Relaxed structures: amorphous Zr53Co31Al16

A learned potential made each cell by melting and quenching, and DFT then relaxed it at 0 K.

A cell of the glass, with its volume free (Al16Co30Zr52), relaxed in r2SCAN:
98
Lattice="12.0471 0 0 0 12.0471 0 0 0 12.0471" pbc="T T T"
Al 7.664 6.716 0.307
Al 10.136 1.405 0.573
Co 4.63 3.403 0.557
Co 12.006 5.104 0.734
Al 6.904 2.252 0.753
Zr 9.239 4.174 0.781
Zr 7.645 9.556 0.823
Zr 2.627 10.171 0.908
Zr 10.264 7.365 1.506
Zr 5.019 8.004 1.484
Zr 1.59 7.069 1.849
Zr 11.147 10.581 1.78
Zr 5.177 11.223 1.933
Zr 2.227 1.055 2.128
Zr 2.608 4.072 2.058
Zr 6.433 4.762 2.207
Zr 8.116 0.192 2.264
Zr 11.743 3.045 2.286
Co 8.81 2.568 2.559
Co 11.548 5.633 2.935
Zr 5.086 2.101 3.024
Al 7.7 7.374 3.049
Co 6.538 9.581 3.103
Al 1.299 9.517 3.311
Co 3.829 9.117 3.365
Co 0.547 11.886 3.358
Zr 4.017 6.041 3.784
Zr 9.324 4.867 3.873
Zr 8.972 9.924 4.024
Zr 10.374 1.076 4.235
Zr 11.196 7.841 4.204
Co 3.246 3.462 4.452
Zr 1.14 5.105 4.722
Co 7.005 5.786 4.708
Zr 3.126 11.114 4.656
Zr 6.259 11.414 4.84
Zr 1.294 1.824 4.988
Zr 7.659 2.246 4.99
Zr 5.699 8.244 5.106
Al 5.539 4.027 5.197
Zr 2.307 8.038 5.553
Zr 12.003 10.604 5.637
Co 8.692 11.931 5.629
Co 10.861 5.934 5.688
Zr 4.33 1.609 6.043
Zr 8.645 7.38 6.105
Co 9.879 9.572 6.453
Zr 11.056 3.546 6.565
Al 8.404 4.611 6.575
Co 11.475 0.972 6.749
Zr 3.422 5.261 6.692
Co 6.134 5.891 6.844
Co 7.553 10.014 6.896
Al 11.701 7.928 7.034
Co 9.015 2.157 7.322
Co 0.812 5.734 7.253
Co 4.401 7.579 7.251
Al 6.951 0.589 7.393
Co 2.109 9.72 7.453
Zr 4.686 10.11 7.454
Zr 1.823 0.115 7.559
Co 6.618 8.193 7.906
Zr 2.022 3.008 7.971
Zr 6.28 3.344 8.023
Co 10.177 6.006 7.97
Zr 9.555 11.669 8.025
Al 7.733 6.115 8.771
Zr 4.53 0.754 8.896
Zr 2.34 7.592 8.903
Zr 9.285 8.612 8.878
Zr 0.049 10.163 8.88
Al 4.873 5.773 9.024
Al 9.296 3.942 9.078
Al 11.999 4.683 9.206
Zr 11.365 1.728 9.283
Co 2.446 5.043 9.332
Co 11.785 7.358 9.349
Zr 6.874 10.806 9.765
Co 2.128 1.146 9.921
Al 2.841 10.48 10.007
Al 4.018 3.35 10.113
Zr 8.298 1.566 10.185
Zr 5.907 8.002 10.394
Co 5.938 1.917 10.5
Zr 10.102 6.131 10.755
Zr 6.656 4.435 10.956
Co 10.803 3.344 11.13
Al 1.128 6.224 11.074
Zr 9.729 11.011 11.087
Zr 1.412 3.272 11.376
Co 9.471 8.538 11.449
Co 3.041 8.202 11.526
Zr 0.154 8.81 11.465
Co 4.873 10.171 11.512
Zr 0.519 0.129 11.568
Zr 3.828 5.764 11.736
Zr 4.052 0.894 11.842
Co 6.826 11.991 12.004

A cell of the glass, with its volume free (Al16Co32Zr54), relaxed in r2SCAN:
102
Lattice="12.1865 0 0 0 12.1865 0 0 0 12.1865" pbc="T T T"
Co 5.819 0.92 0.103
Co 0.324 1.847 0.138
Zr 7.748 2.527 0.326
Zr 5.389 7.04 0.299
Co 7.514 8.783 0.304
Zr 4.785 3.76 0.426
Zr 8.221 5.622 0.785
Zr 0.591 11.381 0.833
Co 11.644 9.033 1.128
Zr 2.895 9.052 1.304
Zr 0.891 4.099 1.477
Zr 3.914 11.883 1.46
Co 3.129 5.561 1.583
Al 9.741 11.247 1.569
Zr 0.845 7.08 2.01
Co 10.774 5.693 2.093
Co 5.341 8.906 2.082
Zr 10.972 1.595 2.204
Zr 9.354 8.238 2.162
Al 1.691 1.38 2.279
Co 9.108 3.634 2.303
Zr 6.917 10.728 2.256
Al 5.424 1.8 2.43
Co 6.885 7.17 2.518
Zr 6.356 4.528 2.964
Zr 8.09 1.379 3.159
Zr 3.371 3.624 3.322
Zr 4.174 6.856 3.391
Co 1.886 11.028 3.373
Zr 11.74 10.12 3.542
Al 8.642 5.974 3.857
Al 4.124 9.921 3.949
Co 9.896 11.948 3.883
Co 5.801 12.182 3.959
Co 1.02 2.866 4.055
Zr 10.967 4.013 4.087
Al 1.806 8.459 4.33
Zr 3.312 0.465 4.446
Co 9.212 9.311 4.436
Zr 11.115 7.25 4.535
Co 8.018 3.566 4.592
Zr 1.465 5.491 4.839
Zr 6.621 8.603 4.763
Zr 0.149 0.714 5.041
Al 7.803 11.397 4.98
Zr 5.814 2.296 5.397
Co 4.005 5.013 5.433
Zr 6.453 5.619 5.848
Co 5.401 10.932 5.801
Zr 9.357 1.607 5.947
Zr 2.691 2.804 6.19
Zr 1.821 10.599 6.248
Zr 3.85 7.471 6.269
Zr 10.27 10.658 6.262
Zr 9.327 4.682 6.418
Co 11.873 5.781 6.743
Co 7.623 9.845 6.682
Zr 9.069 7.584 6.799
Zr 11.941 3.25 7.036
Zr 0.423 8.071 7.078
Co 7.343 2.978 7.241
Al 4.059 0.165 7.26
Co 11.144 0.79 7.582
Al 4.91 4.116 7.623
Zr 6.993 0.207 7.716
Co 6.818 7.619 7.738
Zr 2.085 5.23 8.005
Zr 5.133 9.624 8.087
Zr 1.581 1.179 8.469
Al 7.421 5.065 8.548
Co 4.014 2.113 8.668
Al 2.618 7.971 8.795
Zr 11.698 10.863 8.824
Zr 8.397 9.81 8.876
Zr 9.286 2.489 8.97
Co 9.249 12.118 8.966
Zr 10.64 5.192 9.136
Al 2.455 10.604 9.103
Zr 5.087 6.676 9.289
Al 10.723 8.09 9.279
Co 0.565 6.672 9.491
Co 11.86 2.166 9.813
Zr 6.219 2.606 9.834
Al 3.758 4.12 10.016
Zr 4.683 12.065 10.188
Zr 8.089 7.131 10.328
Co 6.378 9.075 10.281
Al 0.832 4.125 10.504
Co 0.933 12.016 10.577
Co 8.589 4.434 10.67
Co 3.765 8.866 10.664
Co 6.222 5.034 10.989
Zr 0.874 8.978 10.952
Zr 10.541 0.502 11.115
Zr 2.516 6.376 11.344
Zr 7.594 11.635 11.279
Zr 2.583 1.783 11.405
Zr 9.959 9.566 11.572
Co 2.824 10.9 11.62
Zr 11.232 6.535 11.786
Zr 10.534 3.577 11.989
Al 5.286 10.037 12.129

A cell of the glass, with its volume free (Al16Co30Zr52), relaxed in r2SCAN:
98
Lattice="12.0327 0 0 0 12.0327 0 0 0 12.0327" pbc="T T T"
Zr 4.985 1.989 0.186
Co 6.668 3.97 0.229
Zr 11.349 5.669 0.311
Zr 6.984 11.471 0.338
Zr 11.523 8.672 0.626
Zr 1.16 11.601 0.608
Zr 10.07 11.639 0.707
Zr 4.901 5.722 0.825
Al 1.899 6.721 0.752
Co 9.229 4.21 0.893
Zr 11.623 2.602 1.007
Zr 2.353 3.853 1.288
Co 9.337 7.12 1.272
Zr 4.272 10.67 1.434
Co 4.007 7.992 1.481
Co 8.82 9.457 1.622
Co 2.822 1.337 1.772
Al 1.908 9.169 2.228
Zr 7.647 2.572 2.256
Co 0.696 5.057 2.53
Zr 7.486 5.757 2.543
Co 0.182 7.42 2.612
Zr 6.444 8.632 2.572
Co 0.577 0.994 2.837
Al 5.388 0.849 2.937
Al 10.096 1.372 3.026
Zr 10.242 4.682 3.127
Zr 4.913 3.832 3.246
Zr 11.544 10.683 3.204
Zr 8.371 11.01 3.317
Zr 2.831 6.567 3.405
Co 5.376 6.543 3.601
Zr 9.907 8.009 3.7
Co 3.858 9.016 3.825
Co 2.826 2.264 3.888
Zr 2.659 11.623 3.897
Al 0.447 3.101 4.063
Al 0.122 6.116 4.663
Zr 5.614 10.577 4.791
Co 9.72 2.88 4.914
Zr 1.239 8.863 5.034
Zr 7.866 1.136 5.143
Zr 7.542 4.225 5.302
Co 9.509 5.897 5.329
Co 10.349 10.015 5.441
Co 5.049 5.063 5.483
Zr 11.015 0.704 5.555
Zr 4.762 1.925 5.689
Zr 2.502 4.523 5.733
Zr 7.39 7.478 5.669
Co 8.036 10.159 5.74
Co 1.129 11.259 5.954
Zr 4.061 7.651 6.08
Zr 1.798 1.593 6.362
Co 1.4 6.8 6.549
Zr 11.256 4.097 6.581
Zr 10.841 7.634 6.691
Zr 3.497 10.875 6.897
Co 6.435 3.04 7.265
Co 9.405 11.945 7.318
Al 6.09 9.477 7.426
Al 8.927 2.511 7.481
Al 11.595 10.492 7.454
Co 3.921 3.698 7.658
Zr 6.866 0.278 7.845
Zr 5.697 5.586 7.793
Zr 8.842 5.563 8.087
Zr 8.941 9.552 8.083
Al 2.882 5.954 8.347
Zr 1.622 8.554 8.391
Al 1.51 3.551 8.453
Zr 11.279 1.18 8.599
Al 0.253 5.962 8.59
Zr 4.094 1.523 8.779
Al 7.166 7.662 9.13
Al 4.45 8.016 9.077
Zr 1.77 11.595 9.153
Zr 6.795 3.292 9.644
Co 7.024 10.108 9.725
Zr 10.829 3.916 9.845
Al 10.531 7.425 9.857
Al 8.938 11.808 9.944
Zr 4.731 10.891 9.963
Zr 11.475 10.245 10.214
Co 6.643 0.734 10.272
Zr 3.92 4.188 10.304
Co 5.887 5.939 10.289
Co 0.867 7.335 10.622
Co 1.388 4.954 10.678
Co 3.372 6.642 10.845
Zr 1.62 2.129 10.914
Co 11.263 0.997 10.994
Zr 8.217 5.805 11.29
Zr 2.539 9.117 11.315
Zr 8.711 9.081 11.271
Co 3.242 0.161 11.44
Zr 8.866 2.194 11.468
Zr 5.751 8.37 11.599

A cell of the glass, with its volume free (Al16Co32Zr54), relaxed in r2SCAN:
102
Lattice="12.1811 0 0 0 12.1811 0 0 0 12.1811" pbc="T T T"
Zr 11.17 1.19 0.09
Co 2.674 4.777 0.286
Al 0.896 8.404 0.587
Al 10.704 5.882 0.674
Zr 3.212 10.567 0.703
Zr 6.063 0.59 0.996
Zr 3.386 2.192 1.226
Co 7.23 3.039 1.333
Zr 5.113 4.706 1.323
Zr 8.869 7.942 1.254
Zr 5.692 7.579 1.48
Zr 11.213 10.441 1.525
Zr 9.743 3.434 1.561
Zr 0.644 4.171 2.105
Zr 2.53 6.668 2.152
Zr 6.875 10.217 2.216
Zr 1.179 0.325 2.463
Zr 8.746 0.563 2.467
Co 3.842 0.054 2.648
Co 11.066 1.287 2.743
Zr 11.719 7.364 2.816
Al 1.422 9.545 2.822
Co 9.367 9.894 2.829
Co 3.253 4.104 2.937
Zr 7.547 5.516 3.033
Co 9.932 5.635 3.12
Zr 4.125 9.177 3.403
Zr 5.923 2.641 3.532
Zr 4.463 6.115 4.338
Zr 2.959 1.859 4.418
Al 12.078 2.734 4.391
Co 1.705 5.307 4.386
Zr 9.391 8.034 4.541
Zr 11.533 10.433 4.514
Zr 5.388 11.632 4.531
Zr 9.065 3.228 4.612
Al 8.183 10.918 4.71
Zr 6.614 8.363 4.793
Co 7.553 1.104 4.936
Al 10.194 0.705 4.987
Al 2.416 11.088 5.022
Co 0.512 0.557 5.184
Zr 1.574 7.771 5.223
Zr 11.225 5.462 5.392
Co 8.49 5.742 5.449
Co 3.932 3.872 5.519
Zr 6.441 4.449 6.139
Co 11.282 8.461 6.19
Co 10.993 2.578 6.546
Zr 5.575 1.514 6.576
Zr 1.361 3.924 6.679
Zr 4.234 9.27 6.657
Co 6.837 11.361 6.862
Co 6.194 6.914 7.037
Zr 9.662 10.475 6.961
Co 4.074 11.682 6.975
Co 11.37 0.29 7.165
Zr 1.967 0.854 7.306
Zr 8.622 1.365 7.296
Zr 3.532 6.308 7.282
Zr 9.245 7.107 7.441
Al 9.27 4.176 7.472
Zr 0.773 10.026 7.508
Al 7.047 9.081 7.609
Al 0.285 6.999 7.767
Co 11.569 4.783 7.947
Zr 4.128 3.54 8.141
Co 6.878 2.847 8.467
Co 2.508 8.068 8.638
Co 5.547 10.732 8.751
Zr 7.098 5.354 9.02
Al 4.319 0.917 9.123
Zr 11.798 2.558 9.115
Al 5.091 8.005 9.134
Co 2.081 2.388 9.31
Co 8.2 10.354 9.283
Co 0.623 12.156 9.251
Zr 10.595 9.102 9.459
Zr 3.147 10.389 9.541
Zr 1.562 5.08 9.63
Zr 10.254 12.164 9.565
Zr 7.127 0.313 9.873
Zr 10.559 5.85 10.02
Al 0.728 7.788 10.259
Zr 8.078 7.937 10.29
Zr 4.464 5.327 10.533
Zr 9.031 2.973 10.563
Co 3.575 2.799 10.935
Zr 6.047 2.817 10.994
Al 2.185 0.625 11.092
Zr 0.378 10.609 11.137
Co 6 7.07 11.21
Co 4.601 0.115 11.276
Zr 5.847 9.884 11.328
Zr 3.295 7.75 11.432
Co 11.194 3.891 11.596
Al 1.201 3.059 11.657
Co 10.871 8.11 11.802
Zr 8.95 10.686 11.86
Co 8.498 1.048 12.014
Al 7.663 5.308 12.041
Co 0.833 6.055 12.108

A cell of the glass, with its volume free (Al16Co30Zr52), relaxed in r2SCAN:
98
Lattice="12.0492 0 0 0 12.0492 0 0 0 12.0492" pbc="T T T"
Co 2.818 4.317 0.119
Co 7.287 1.488 0.17
Zr 3.684 8.731 0.163
Zr 9.018 11.421 0.409
Al 0.138 3.801 0.609
Zr 9.578 2.633 0.913
Zr 9.001 8.248 0.855
Zr 0.086 8.016 0.966
Zr 5.836 11.391 1.194
Co 6.414 8.415 1.348
Zr 0.237 11.153 1.313
Zr 1.924 5.863 1.6
Zr 7.271 5.845 1.732
Zr 2.202 2.221 1.811
Co 11.599 1.533 1.87
Al 6.628 3.034 1.919
Zr 10.528 5.648 2.163
Co 4.695 1.433 2.255
Co 4.609 7.117 2.287
Co 10.427 9.785 2.359
Co 7.718 0.886 2.462
Zr 2.504 8.687 2.848
Zr 4.236 4.527 2.862
Al 5.13 9.404 3.176
Zr 7.979 9.389 3.442
Zr 3.393 11.64 3.425
Zr 9.906 0.194 3.468
Zr 11.909 3.341 3.69
Zr 8.73 3.553 3.736
Al 0.709 0.512 3.78
Co 10.385 7.866 3.897
Co 6.446 4.785 3.986
Al 0.523 6.744 3.972
Al 6.27 11.746 3.995
Al 8.464 6.423 4.15
Co 1.946 4.752 4.341
Zr 0.286 9.736 4.428
Zr 5.726 2.411 4.635
Co 3.062 6.835 4.573
Zr 5.716 7.14 4.817
Zr 2.698 2.238 4.868
Co 7.878 1.428 5.042
Co 9.963 9.945 5.053
Co 6.033 9.766 5.46
Co 1.996 11.502 5.719
Co 0.331 1.62 5.848
Zr 10.608 5.548 5.824
Zr 3.49 9.279 5.953
Zr 3.948 4.664 6.081
Zr 8.165 11.278 6.148
Zr 9.912 2.395 6.156
Zr 7.286 4.769 6.343
Al 11.171 11.704 6.331
Al 0.838 3.847 6.479
Zr 8.39 8.024 6.458
Zr 4.834 12.036 6.598
Al 11.156 8.372 6.69
Zr 1.548 6.775 6.845
Co 4.623 2.445 7.174
Al 4.459 6.956 7.642
Zr 2.193 1.26 7.666
Zr 7.132 1.943 7.711
Co 9.846 10.183 7.715
Zr 1.123 10.207 7.806
Co 9.56 0.787 8.004
Zr 6.11 9.425 7.961
Co 10.091 6.635 8.142
Co 2.524 4.075 8.166
Co 2.8 8.505 8.546
Zr 9.206 4.23 8.603
Zr 11.554 2.096 8.671
Al 0.021 5.023 8.891
Zr 6.982 6.472 9.004
Al 8.176 11.191 9.146
Zr 4.906 4.097 9.157
Co 4.004 1.498 9.426
Zr 3.763 10.708 9.445
Zr 12.036 7.852 9.512
Zr 9.137 8.573 9.547
Zr 11.03 11.227 9.826
Co 1.374 0.307 9.898
Zr 2.602 6.21 9.972
Co 4.821 7.591 10.005
Zr 6.096 0.521 10.303
Al 9.054 1.597 10.263
Zr 1.882 3.022 10.345
Co 10.778 3.557 10.646
Al 1.361 9.932 10.847
Zr 6.48 9.229 11.016
Zr 10.011 5.933 11.094
Zr 7.425 3.905 11.159
Co 0.476 5.791 11.334
Co 7.477 6.846 11.386
Al 11.861 1.357 11.548
Co 10.818 9.454 11.555
Zr 4.663 2.638 11.941
Zr 4.997 5.876 11.95
Zr 2.998 12.039 11.949

A cell of the glass, with its volume free (Al16Co32Zr54), relaxed in r2SCAN:
102
Lattice="12.2094 0 0 0 12.2094 0 0 0 12.2094" pbc="T T T"
Co 11.398 2.489 0.152
Zr 3.181 4.901 0.225
Co 2.885 1.419 0.255
Co 10.293 6.304 0.346
Zr 10.758 9.876 0.268
Zr 3.444 9.461 0.377
Al 7.194 1.576 0.584
Al 5.245 7.097 0.587
Zr 7.8 10.931 0.614
Al 9.855 0.64 0.818
Al 0.115 4.887 0.87
Zr 9.485 3.614 1.03
Zr 0.349 0.052 1.1
Zr 8.061 7.656 1.055
Co 0.883 9.628 1.077
Zr 6.456 4.417 1.289
Co 5.892 9.368 1.367
Co 5.84 11.714 2.034
Zr 1.519 2.651 2.084
Zr 4.904 1.868 2.207
Zr 11.317 7.378 2.274
Zr 2.606 7.134 2.373
Zr 3.105 11.782 2.368
Co 10.994 1.667 2.731
Co 1.464 5.06 2.846
Al 3.824 4.386 2.889
Co 9.2 8.792 2.89
Zr 10.365 11.14 3.116
Zr 8.111 1.175 3.156
Al 11.296 4.142 3.351
Zr 5.632 6.522 3.384
Al 7.488 10.484 3.447
Zr 0.993 9.595 3.592
Zr 8.82 5.768 3.743
Zr 4.776 9.456 3.693
Co 9.011 3.329 3.799
Co 3.203 2.092 4.019
Zr 0.746 0.535 4.133
Zr 6.195 3.577 4.384
Zr 5.66 0.225 4.846
Al 7.56 8.2 4.757
Al 1.069 3.35 4.89
Zr 0.462 6.249 4.913
Zr 10.397 8.587 5.182
Al 2.824 8.017 5.332
Zr 10.415 1.863 5.36
Zr 2.88 11.209 5.423
Zr 3.445 5.066 5.526
Co 11.601 10.867 5.502
Co 7.766 1.598 5.654
Co 5.265 7.824 5.657
Co 6.416 10.145 5.765
Co 10.839 4.555 5.852
Al 8.481 3.897 6.115
Zr 8.643 11.262 6.108
Co 9.14 6.421 6.178
Zr 3.227 1.912 6.395
Zr 6.456 6.009 6.528
Zr 0.843 9.335 7.1
Zr 0.296 0.593 7.181
Co 1.61 6.767 7.202
Zr 4.547 9.716 7.307
Zr 5.823 3.319 7.483
Zr 1.206 3.955 7.636
Zr 8.117 8.43 7.615
Zr 11.285 6.446 7.711
Al 3.902 6.964 7.658
Co 10.556 9.253 7.74
Co 10.517 11.61 7.899
Zr 5.625 0.368 7.986
Co 3.681 4.611 8.006
Al 10.781 3.231 8.114
Zr 8.562 1.414 8.205
Al 2.764 11.862 8.225
Co 6.795 10.499 8.349
Co 5.839 7.884 8.517
Zr 8.53 5.081 8.648
Co 1.293 1.611 9.023
Co 0.205 7.866 9.339
Zr 3.676 2.395 9.536
Zr 2.762 8.928 9.622
Zr 1.999 5.873 9.665
Al 11.887 10.178 9.721
Zr 8.976 10.753 9.671
Co 4.333 10.97 9.822
Co 7.506 7.121 9.884
Zr 5.323 5.754 10.014
Zr 11.129 0.897 10.184
Co 9.4 3.09 10.253
Co 6.874 11.978 10.335
Zr 6.782 2.864 10.411
Zr 9.921 7.77 10.391
Zr 11.136 4.93 10.537
Zr 6.092 9.237 10.686
Zr 1.954 11.814 10.918
Co 8.672 0.977 10.988
Zr 1.218 2.853 11.134
Co 3.375 7.191 11.343
Al 8.248 5.369 11.384
Zr 4.976 0.079 11.797
Zr 0.727 7.581 11.808
Co 4.775 2.863 12.015
